Relaxed structures from a DFT study of C on In's site at the P core of the 30° Shockley partial in InP (F-43m)

They can include metastable forms and reference structures, such as a clean host or a free molecule. Learned potentials proposed many of the starting structures, and made any amorphous part.

The defect in the dipole's cell (CIn287P288, charge -1), relaxed in r2SCAN:
576
Lattice="22.3452 -20.4671 0.9988 21.172 20.4671 -0.9253 0 0 16.707" pbc="T T T"
P 13.011 9.78 -0.406
In 27.605 7.312 -0.252
In 15.44 10.626 -0.273
In 30.076 10.824 -0.345
P 17.89 6.36 -0.226
P 25.193 6.421 -0.191
In 20.311 7.215 -0.189
P 20.294 9.775 -0.201
P 27.641 9.892 -0.241
In 22.712 10.627 -0.194
P 15.473 13.189 -0.246
P 22.727 13.185 -0.151
In 17.899 14.042 -0.165
In 25.143 14.029 -0.178
In 25.238 3.856 -0.135
P 17.965 16.601 -0.07
P 25.128 16.586 -0.087
In 15.79 0.35 0.029
In 22.942 0.427 0.021
In 20.39 17.469 -0.043
P 13.474 -0.667 0.137
In 27.994 -2.975 0.232
In 13.402 -3.304 0.271
P 32.975 -3.74 0.369
In 32.95 -6.321 0.483
P 11.043 -4.521 0.734
P 9.158 -7.028 0.824
In 6.349 -3.019 0.788
In 35.415 -2.923 0.851
P 6.402 -0.455 0.896
In 4.072 0.466 1.009
P 42.963 -0.439 1.109
C 10.74 -6.239 1.21
In 40.569 0.428 1.169
P 4.415 3.002 1.247
P 35.617 -0.389 1.278
In 6.879 3.8 1.306
P 6.931 6.365 1.416
In 35.918 3.916 1.508
P 35.957 6.47 1.533
In 9.367 7.191 1.615
P 9.993 -0.714 1.667
P 11.899 2.875 1.718
P 33.519 3.139 1.685
In 31.147 7.309 1.698
P 31.117 9.849 1.747
In 11.8 10.667 1.663
In 14.3 3.801 1.843
P 14.248 6.363 1.762
P 28.765 6.405 1.83
P 16.661 9.778 1.825
In 26.34 10.641 1.839
In 28.826 3.844 1.886
P 21.533 6.377 1.904
In 16.671 7.217 1.85
In 23.948 7.23 1.892
P 23.927 9.785 1.888
In 19.082 10.629 1.884
P 19.103 13.189 1.926
P 26.32 13.191 1.908
In 21.523 14.042 1.946
P 31.263 -0.448 1.977
P 19.18 2.967 1.952
P 26.429 2.978 1.957
In 21.594 3.82 1.966
P 21.565 16.602 2.044
In 23.977 17.466 2.025
P 24.173 -0.439 2.106
In 12.261 0.351 2.126
In 19.327 0.415 2.127
In 26.573 0.422 2.069
In 21.936 -16.617 2.245
P 16.927 -0.443 2.181
P 19.529 -17.479 2.288
P 22.006 -14.059 2.321
In 24.421 -13.21 2.332
In 19.594 -9.789 2.35
P 19.556 -7.235 2.327
P 11.928 -7.007 2.337
In 14.519 -6.409 2.263
In 21.97 -6.393 2.323
P 21.92 -3.837 2.254
In 17.056 -2.998 2.277
In 24.333 -2.992 2.264
In 33.507 0.673 2.329
In 17.192 -13.176 2.374
P 24.445 -10.651 2.357
P 17.188 -10.626 2.392
In 26.867 -9.81 2.409
In 12.281 -9.635 2.414
P 26.855 -7.25 2.377
P 14.66 -3.861 2.403
P 29.231 -3.838 2.353
In 31.651 -2.946 2.392
In 29.278 -6.396 2.456
P 31.733 -10.696 2.558
P 34.167 -7.223 2.599
In 9.926 -3.155 2.563
In 7.554 -6.421 2.752
In 36.603 -6.4 2.83
In 7.846 0.394 2.825
P 7.513 -3.873 2.854
P 36.658 -3.839 2.921
In 39.105 -3.005 3.024
P 2.98 -0.439 3.117
P 39.367 -0.455 3.239
In 0.591 0.435 3.169
In 36.977 0.387 3.346
P 8.144 2.906 3.388
P 37.093 2.974 3.555
In 34.743 7.366 3.605
In 10.602 3.698 3.744
P 10.592 6.29 3.724
In 32.381 4.006 3.801
P 32.341 6.535 3.79
In 13.006 7.202 3.832
P 13.012 9.779 3.771
In 29.919 10.687 3.847
In 27.558 7.246 3.923
P 27.523 9.799 3.932
In 15.438 10.633 3.903
P 15.463 13.198 3.932
P 15.528 2.963 3.972
P 30.037 2.98 3.961
In 17.953 3.812 4.027
In 25.215 3.824 4.038
P 17.894 6.371 3.952
P 25.153 6.381 3.982
In 20.315 7.221 3.988
P 20.298 9.78 3.973
In 22.716 10.634 3.98
P 22.719 13.193 4.031
In 17.89 14.042 4.018
In 25.131 14.053 4.007
In 30.122 0.399 4.104
P 22.812 2.967 4.062
P 17.943 16.601 4.121
P 25.17 16.616 4.098
In 20.365 17.464 4.141
P 20.569 -0.445 4.2
P 27.732 -0.447 4.194
In 15.655 0.415 4.239
In 22.964 0.413 4.184
P 23.134 -17.473 4.331
In 25.555 -16.612 4.34
In 20.692 -3.001 4.332
In 18.315 -16.621 4.383
P 18.385 -14.059 4.448
P 25.632 -14.055 4.425
In 20.792 -13.205 4.412
P 20.807 -10.646 4.435
In 23.221 -9.801 4.44
P 15.825 -7.225 4.37
P 23.198 -7.243 4.414
In 18.265 -6.401 4.374
P 18.284 -3.845 4.358
P 25.56 -3.846 4.371
In 27.98 -2.991 4.415
P 13.22 -0.442 4.377
In 28.061 -13.22 4.493
P 28.097 -10.655 4.507
P 13.523 -10.536 4.497
In 15.954 -9.771 4.47
In 25.619 -6.403 4.451
P 32.99 -3.729 4.542
In 13.447 -2.996 4.481
In 30.524 -9.801 4.625
P 30.537 -7.226 4.563
In 11.078 -6.334 4.675
In 32.957 -6.313 4.658
P 11.032 -3.748 4.769
P 8.703 -7.235 4.859
In 6.406 -2.986 4.97
In 35.458 -2.965 5.022
P 6.736 -0.431 5.03
In 33.594 0.666 5.127
In 4.293 0.431 5.155
P 42.884 -0.443 5.3
In 40.494 0.43 5.372
P 4.446 2.987 5.415
P 35.84 -0.465 5.479
In 6.89 3.809 5.467
In 35.941 3.935 5.648
P 6.939 6.374 5.582
P 35.952 6.491 5.68
In 9.373 7.196 5.782
In 11.802 10.671 5.839
P 11.843 2.879 5.934
P 33.564 3.117 5.857
P 14.235 6.355 5.946
In 31.136 7.31 5.9
P 31.124 9.849 5.917
In 14.275 3.788 6.035
In 28.813 3.836 6.03
P 28.756 6.394 6.005
In 16.663 7.214 6.027
P 16.657 9.776 6
In 26.312 10.623 6.031
P 19.191 2.972 6.128
P 26.416 2.97 6.131
In 21.602 3.819 6.144
P 21.529 6.374 6.082
In 23.942 7.221 6.071
P 23.904 9.776 6.07
In 19.081 10.625 6.061
P 19.1 13.185 6.103
P 26.283 13.177 6.098
In 21.517 14.042 6.128
P 31.471 -0.375 6.179
P 21.566 16.602 6.214
In 23.973 17.479 6.192
P 16.966 -0.44 6.282
P 24.142 -0.449 6.297
In 19.359 0.421 6.266
In 26.533 0.415 6.269
In 21.922 -16.614 6.422
P 21.909 -3.842 6.434
In 17.088 -2.994 6.446
In 24.324 -3.001 6.443
P 19.511 -17.478 6.462
P 22 -14.056 6.495
In 17.193 -13.173 6.54
In 24.415 -13.199 6.509
P 17.177 -10.619 6.549
P 24.447 -10.641 6.53
In 19.588 -9.784 6.518
P 19.527 -7.23 6.468
P 26.866 -7.239 6.548
In 14.74 -6.417 6.543
In 21.951 -6.398 6.483
P 14.699 -3.859 6.53
P 29.258 -3.815 6.525
In 26.871 -9.802 6.586
In 29.291 -6.379 6.63
In 31.681 -2.901 6.567
In 12.099 0.392 6.575
P 31.736 -10.693 6.732
In 12.368 -9.81 6.66
P 12.346 -7.267 6.677
P 34.168 -7.219 6.777
In 7.508 -6.446 6.963
In 36.604 -6.401 7.022
P 7.511 -3.898 7.047
In 9.907 -3.088 6.981
P 36.647 -3.842 7.13
In 39.085 -2.988 7.215
P 3.006 -0.425 7.21
In 0.61 0.437 7.289
In 7.679 0.449 7.262
P 39.307 -0.434 7.463
In 36.915 0.472 7.596
P 8.091 2.97 7.592
P 37.088 3.032 7.735
P 9.927 -0.618 7.784
In 34.762 7.286 7.812
P 10.582 6.321 7.908
P 13.014 9.789 7.949
In 10.565 3.74 7.951
In 32.362 3.913 7.951
P 32.352 6.464 7.957
In 13.004 7.215 8.013
In 29.917 10.648 8.025
P 15.557 2.971 8.146
P 29.997 3.004 8.129
P 17.899 6.386 8.129
In 27.553 7.224 8.104
P 27.518 9.779 8.109
In 15.445 10.632 8.083
P 15.478 13.194 8.113
In 30.176 0.456 8.21
P 22.812 2.967 8.245
In 17.969 3.833 8.199
In 25.219 3.82 8.22
P 25.146 6.375 8.163
In 20.319 7.227 8.166
P 20.291 9.783 8.155
In 22.707 10.628 8.166
P 22.704 13.185 8.218
In 17.907 14.043 8.2
In 25.111 14.037 8.204
P 27.781 -0.435 8.341
P 17.963 16.602 8.288
P 25.125 16.593 8.273
In 20.387 17.469 8.32
P 20.534 -0.433 8.391
In 15.855 0.435 8.389
In 22.938 0.413 8.375
P 23.136 -17.472 8.498
In 25.559 -16.612 8.502
P 18.29 -3.835 8.547
P 25.57 -3.84 8.544
In 20.694 -2.987 8.515
P 13.52 -0.488 8.5
In 18.325 -16.611 8.565
P 18.385 -14.052 8.618
P 25.633 -14.054 8.593
In 20.793 -13.2 8.587
P 20.81 -10.641 8.6
In 23.224 -9.796 8.613
P 15.958 -7.24 8.628
P 23.199 -7.238 8.574
In 18.36 -6.394 8.586
In 25.622 -6.398 8.619
In 27.991 -2.98 8.583
In 28.064 -13.225 8.665
P 28.095 -10.658 8.684
P 13.575 -10.63 8.748
In 15.983 -9.795 8.661
P 30.531 -7.23 8.741
P 32.975 -3.738 8.722
In 13.544 -3.048 8.651
In 30.522 -9.806 8.801
In 11.174 -6.565 8.825
In 32.952 -6.319 8.836
P 11.22 -4.049 8.892
P 8.738 -7.28 9.011
In 6.342 -3.003 9.137
In 35.417 -2.918 9.204
P 6.393 -0.439 9.259
In 4.06 0.469 9.371
P 42.963 -0.439 9.466
In 40.568 0.43 9.523
P 35.621 -0.384 9.628
P 4.406 3.006 9.604
In 6.86 3.832 9.671
P 6.925 6.389 9.777
In 35.923 3.898 9.859
P 35.965 6.447 9.891
P 9.978 -0.646 10.026
P 33.518 3.136 10.041
In 9.366 7.199 9.974
In 11.801 10.67 10.02
P 11.896 2.914 10.079
P 14.251 6.38 10.12
In 31.152 7.3 10.056
P 31.143 9.841 10.09
In 14.306 3.82 10.203
In 28.828 3.834 10.243
P 28.768 6.392 10.185
In 16.677 7.228 10.209
P 16.666 9.787 10.184
P 23.917 9.783 10.249
In 19.089 10.635 10.247
In 26.329 10.631 10.212
P 31.262 -0.448 10.333
P 19.185 2.974 10.308
P 26.428 2.973 10.313
In 21.598 3.822 10.324
P 21.531 6.378 10.262
In 23.944 7.227 10.254
P 19.117 13.194 10.294
P 26.332 13.187 10.269
In 21.542 14.042 10.332
In 26.575 0.419 10.424
P 21.568 16.602 10.405
In 23.98 17.463 10.39
P 16.946 -0.434 10.536
P 24.174 -0.44 10.462
In 12.249 0.4 10.511
In 19.343 0.423 10.486
P 19.524 -17.475 10.639
In 21.932 -16.614 10.598
P 21.926 -3.836 10.607
In 17.096 -2.991 10.645
In 24.338 -2.992 10.617
P 22 -14.054 10.671
In 17.199 -13.195 10.723
In 24.418 -13.207 10.686
P 17.211 -10.645 10.73
P 24.44 -10.647 10.708
In 19.612 -9.792 10.698
P 19.594 -7.237 10.667
P 26.849 -7.249 10.725
In 14.765 -6.422 10.74
In 21.999 -6.392 10.667
P 29.229 -3.838 10.706
In 31.649 -2.946 10.746
In 33.508 0.67 10.685
In 26.864 -9.81 10.764
In 29.273 -6.397 10.807
P 14.708 -3.861 10.758
P 31.732 -10.69 10.914
In 12.395 -9.821 10.882
P 12.38 -7.282 10.915
In 9.975 -3.116 10.898
P 34.167 -7.219 10.954
In 7.568 -6.44 11.129
In 36.602 -6.397 11.186
P 7.565 -3.887 11.162
In 7.835 0.421 11.185
P 36.657 -3.836 11.276
In 39.104 -3.004 11.381
P 2.977 -0.441 11.48
In 0.589 0.437 11.527
P 39.369 -0.454 11.594
In 36.978 0.385 11.702
P 8.137 2.925 11.741
P 37.094 2.969 11.915
In 34.775 7.294 12.002
In 10.599 3.703 12.115
P 10.591 6.294 12.086
P 13.012 9.78 12.128
In 32.38 4.004 12.159
P 32.348 6.531 12.151
In 13.005 7.203 12.192
In 29.951 10.679 12.203
P 15.527 2.959 12.326
P 30.036 2.981 12.322
P 17.897 6.373 12.309
P 25.163 6.388 12.338
In 20.319 7.226 12.347
In 27.569 7.252 12.277
P 20.309 9.786 12.335
P 27.547 9.805 12.287
In 15.437 10.634 12.261
In 22.73 10.641 12.349
P 15.462 13.199 12.287
P 22.818 2.975 12.42
In 17.953 3.813 12.382
In 25.221 3.831 12.393
P 22.784 13.201 12.406
In 17.889 14.042 12.375
In 25.223 14.047 12.413
P 25.202 16.612 12.447
In 22.973 0.422 12.541
In 30.122 0.4 12.462
P 17.943 16.601 12.476
In 20.365 17.465 12.498
P 20.579 -0.436 12.561
P 27.732 -0.445 12.552
In 15.655 0.409 12.59
P 23.129 -17.47 12.686
In 18.314 -16.621 12.74
In 25.552 -16.611 12.7
P 18.315 -3.842 12.727
P 25.562 -3.844 12.727
In 20.713 -2.989 12.692
P 13.224 -0.462 12.725
P 18.384 -14.059 12.807
P 25.628 -14.053 12.782
In 20.791 -13.203 12.768
P 20.809 -10.644 12.793
In 16.01 -9.807 12.828
In 23.223 -9.797 12.796
P 16.018 -7.265 12.786
P 23.204 -7.239 12.773
In 18.396 -6.396 12.763
In 25.624 -6.402 12.807
In 13.472 -3.019 12.841
In 27.981 -2.99 12.77
In 28.058 -13.22 12.861
P 28.092 -10.654 12.866
P 13.611 -10.639 12.944
P 30.531 -7.225 12.917
P 32.988 -3.728 12.896
In 30.52 -9.8 12.981
In 32.952 -6.313 13.012
In 11.256 -6.439 13.07
P 11.073 -3.83 13.084
P 8.815 -7.243 13.176
In 6.449 -3.012 13.289
In 35.455 -2.965 13.376
P 6.743 -0.453 13.372
In 4.302 0.423 13.513
In 33.594 0.663 13.484
P 42.882 -0.441 13.656
In 40.492 0.433 13.728
P 35.84 -0.465 13.835
P 4.45 2.979 13.77
In 6.9 3.785 13.841
P 6.94 6.356 13.944
In 35.949 3.915 14.023
P 35.971 6.463 14.081
In 9.369 7.194 14.141
P 33.564 3.114 14.214
In 11.798 10.669 14.193
P 11.837 2.823 14.291
P 14.23 6.333 14.301
In 31.159 7.354 14.257
P 31.198 9.892 14.262
In 14.26 3.758 14.392
In 28.821 3.862 14.388
P 21.544 6.383 14.438
P 28.778 6.425 14.36
In 16.656 7.202 14.383
In 23.959 7.237 14.43
P 16.656 9.768 14.354
P 23.946 9.795 14.43
In 19.08 10.623 14.416
In 26.362 10.646 14.399
P 31.47 -0.376 14.535
P 19.191 2.971 14.482
P 26.426 2.986 14.486
In 21.604 3.826 14.501
P 19.109 13.183 14.454
P 26.467 13.196 14.492
In 21.529 14.041 14.475
In 23.99 17.475 14.538
P 16.961 -0.455 14.633
In 19.352 0.419 14.623
In 26.54 0.429 14.626
P 21.578 16.602 14.563
P 24.15 -0.438 14.654
P 19.51 -17.475 14.82
In 21.92 -16.612 14.779
In 14.695 -6.499 14.823
P 21.922 -3.835 14.796
In 17.075 -3.01 14.805
In 24.333 -2.991 14.801
P 21.998 -14.054 14.853
In 17.202 -13.175 14.909
In 24.412 -13.198 14.867
P 17.195 -10.625 14.937
P 24.444 -10.64 14.889
In 19.6 -9.787 14.887
In 26.868 -9.8 14.945
P 19.575 -7.231 14.874
P 26.864 -7.238 14.909
In 21.984 -6.392 14.86
P 14.708 -3.923 14.87
P 29.257 -3.814 14.881
In 31.679 -2.902 14.922
In 12.083 0.314 14.936
In 12.417 -9.635 14.988
In 29.289 -6.379 14.986
P 31.732 -10.695 15.087
P 34.163 -7.222 15.13
P 12.319 -7.14 15.218
In 7.762 -6.451 15.373
In 36.598 -6.402 15.374
P 7.508 -3.919 15.39
In 9.968 -3.359 15.382
P 36.645 -3.843 15.484
In 39.084 -2.99 15.568
P 3.008 -0.429 15.562
In 0.613 0.437 15.641
In 7.737 0.355 15.605
P 39.307 -0.436 15.818
P 8.117 2.898 15.945
In 36.916 0.466 15.957
P 9.954 -0.823 16.127
P 37.094 3.022 16.108
In 34.75 7.338 16.172
In 10.574 3.718 16.3
In 32.365 3.925 16.303
P 10.582 6.302 16.26
P 32.354 6.477 16.313
In 13.001 7.204 16.363
P 15.529 2.908 16.498
P 30.001 3.013 16.483
In 30.178 0.465 16.563
P 22.829 2.986 16.598
In 17.942 3.799 16.551
P 20.537 -0.427 16.744
P 27.785 -0.429 16.696
P 23.139 -17.473 16.851
In 18.326 -16.61 16.927
In 25.564 -16.617 16.854
P 25.634 -14.059 16.946
In 20.796 -13.2 16.949
P 18.286 -3.833 16.905
P 25.574 -3.837 16.901
In 20.69 -2.982 16.87
P 18.389 -14.051 16.988
In 28.066 -13.233 17.022
P 28.095 -10.664 17.039
P 20.814 -10.642 16.972
In 15.963 -9.768 17.028
In 23.226 -9.795 16.976
P 15.918 -7.221 16.971
P 23.207 -7.238 16.954
In 18.323 -6.392 16.952
In 25.627 -6.395 16.984
P 13.548 -10.577 17.092
P 30.53 -7.232 17.095
In 30.52 -9.807 17.155
